Relaxed surfaces of Sc13N15 (I4mm)

Miller indices refer to the conventional cell with roughly a = 3.2 Å, c = 67.5 Å. A slab's termination, or an adsorbate's site, needn't be the most stable one. Unless it was free, the lattice is the bulk crystal's, which may come from another functional.

A (001) slab (15 N and 13 Sc atoms), relaxed in r2SCAN with the first 20 atoms held:
28
Lattice="3.1686 0 0 0 3.1686 0 0 0 45.4151" pbc="T T F"
N 0 0 11.905
Sc 1.584 1.584 11.903
Sc 0 0 14.156
N 1.584 1.584 14.156
N 0 0 16.41
Sc 1.584 1.584 16.409
Sc 0 0 18.662
N 1.584 1.584 18.663
N 0 0 20.917
Sc 1.584 1.584 20.916
Sc 0 0 23.169
N 1.584 1.584 23.17
N 0 0 25.424
Sc 1.584 1.584 25.423
Sc 0 0 27.676
N 1.584 1.584 27.677
N 0 0 29.929
Sc 1.584 1.584 29.93
Sc 0 0 32.186
N 1.584 1.584 32.19
N 0 0 7.45
Sc 1.584 1.584 7.455
Sc 0 0 9.646
N 1.584 1.584 9.64
N 0 0 34.391
Sc 1.584 1.584 34.396
N 1.584 1.584 36.87
N 1.584 1.584 37.966

A (114) slab (75 N and 65 Sc atoms), relaxed in r2SCAN with the first 58 atoms held:
140
Lattice="4.481 0 0 2.2405 35.3236 0 0 0 27.6607" pbc="T T F"
N 2.241 1.427 11.667
Sc 4.481 1.427 11.667
Sc 2.241 20.878 11.895
N 4.481 20.874 11.895
Sc 2.241 3.662 11.952
N 4.481 3.663 11.953
N 2.241 5.898 12.238
Sc 4.481 5.897 12.238
N 2.241 23.046 12.173
Sc 4.481 23.052 12.173
Sc 2.241 8.133 12.524
N 4.481 8.131 12.524
Sc 2.241 25.291 12.46
N 4.481 25.293 12.46
N 2.241 27.525 12.746
Sc 4.481 27.525 12.746
N 2.241 10.375 12.811
Sc 4.481 10.37 12.81
Sc 2.241 29.76 13.031
N 4.481 29.761 13.031
Sc 2.241 12.562 13.091
N 4.481 12.559 13.09
N 2.241 31.996 13.317
Sc 4.481 31.995 13.317
N 2.241 15.015 13.404
N 2.241 16.103 13.543
Sc 2.241 34.231 13.603
N 4.481 34.231 13.603
Sc 2.241 1.142 13.889
N 4.481 1.143 13.889
N 2.241 20.589 14.117
Sc 4.481 20.594 14.118
N 2.241 3.378 14.175
Sc 4.481 3.378 14.175
Sc 2.241 22.768 14.396
N 4.481 22.762 14.395
Sc 2.241 5.613 14.461
N 4.481 5.614 14.461
N 2.241 7.847 14.746
Sc 4.481 7.848 14.747
N 2.241 25.009 14.682
Sc 4.481 25.006 14.682
Sc 2.241 10.086 15.033
N 4.481 10.09 15.033
Sc 2.241 27.241 14.968
N 4.481 27.241 14.968
N 2.241 12.274 15.313
Sc 4.481 12.278 15.313
N 2.241 29.477 15.254
Sc 4.481 29.476 15.254
Sc 2.241 31.711 15.54
N 4.481 31.712 15.54
N 4.481 14.731 15.627
N 4.481 15.819 15.766
N 2.241 33.947 15.826
Sc 4.481 33.946 15.826
N 2.241 0.859 16.111
Sc 4.481 0.858 16.111
Sc 2.241 21.58 7.601
N 4.481 21.57 7.588
N 2.241 23.677 7.79
Sc 4.481 23.683 7.787
Sc 2.241 25.907 8.068
N 4.481 25.913 8.062
N 2.241 28.119 8.341
Sc 4.481 28.119 8.348
Sc 2.241 30.345 8.63
N 4.481 30.347 8.624
N 4.481 15.551 8.83
N 2.241 32.574 8.909
Sc 4.481 32.572 8.916
Sc 2.241 34.802 9.204
N 4.481 34.805 9.197
Sc 2.241 1.707 9.497
N 4.481 1.711 9.489
N 4.481 14.669 9.479
N 2.241 21.203 9.676
Sc 4.481 21.202 9.676
N 2.241 3.938 9.777
Sc 4.481 3.935 9.784
Sc 2.241 23.396 9.981
N 4.481 23.384 9.965
Sc 2.241 6.165 10.071
N 4.481 6.169 10.062
N 2.241 25.608 10.23
Sc 4.481 25.606 10.237
N 2.241 8.38 10.345
Sc 4.481 8.381 10.354
Sc 2.241 27.835 10.52
N 4.481 27.834 10.513
Sc 2.241 10.612 10.636
N 4.481 10.622 10.628
N 2.241 30.06 10.794
Sc 4.481 30.06 10.801
N 2.241 12.714 10.959
Sc 4.481 12.71 10.961
Sc 2.241 32.29 11.086
N 4.481 32.29 11.079
N 2.241 34.521 11.366
Sc 4.481 34.52 11.374
Sc 2.241 20.428 16.228
N 4.481 20.422 16.238
Sc 2.241 3.083 16.401
N 4.481 3.08 16.41
N 2.241 22.511 16.572
Sc 4.481 22.519 16.576
N 2.241 5.303 16.692
Sc 4.481 5.306 16.684
Sc 2.241 24.757 16.851
N 4.481 24.757 16.861
Sc 2.241 7.535 16.965
N 4.481 7.528 16.975
N 2.241 26.968 17.143
Sc 4.481 26.973 17.136
N 2.241 9.748 17.241
Sc 4.481 9.748 17.221
Sc 2.241 29.205 17.422
N 4.481 29.2 17.429
N 4.481 11.939 17.546
Sc 2.241 11.962 17.544
N 2.241 31.429 17.714
Sc 4.481 31.436 17.707
Sc 2.241 33.668 17.993
N 4.481 33.66 18
N 2.241 14.396 18.131
Sc 2.241 0.572 18.281
N 4.481 0.564 18.289
N 2.241 15.429 18.499
N 2.241 2.788 18.579
Sc 4.481 2.796 18.573
Sc 2.241 5.019 18.856
N 4.481 5.014 18.864
N 2.241 7.221 19.143
Sc 4.481 7.228 19.136
Sc 2.241 9.443 19.41
N 4.481 9.448 19.423
Sc 4.481 11.545 19.628
N 2.241 11.557 19.633
N 4.481 13.226 21.421
N 4.481 14.009 22.188
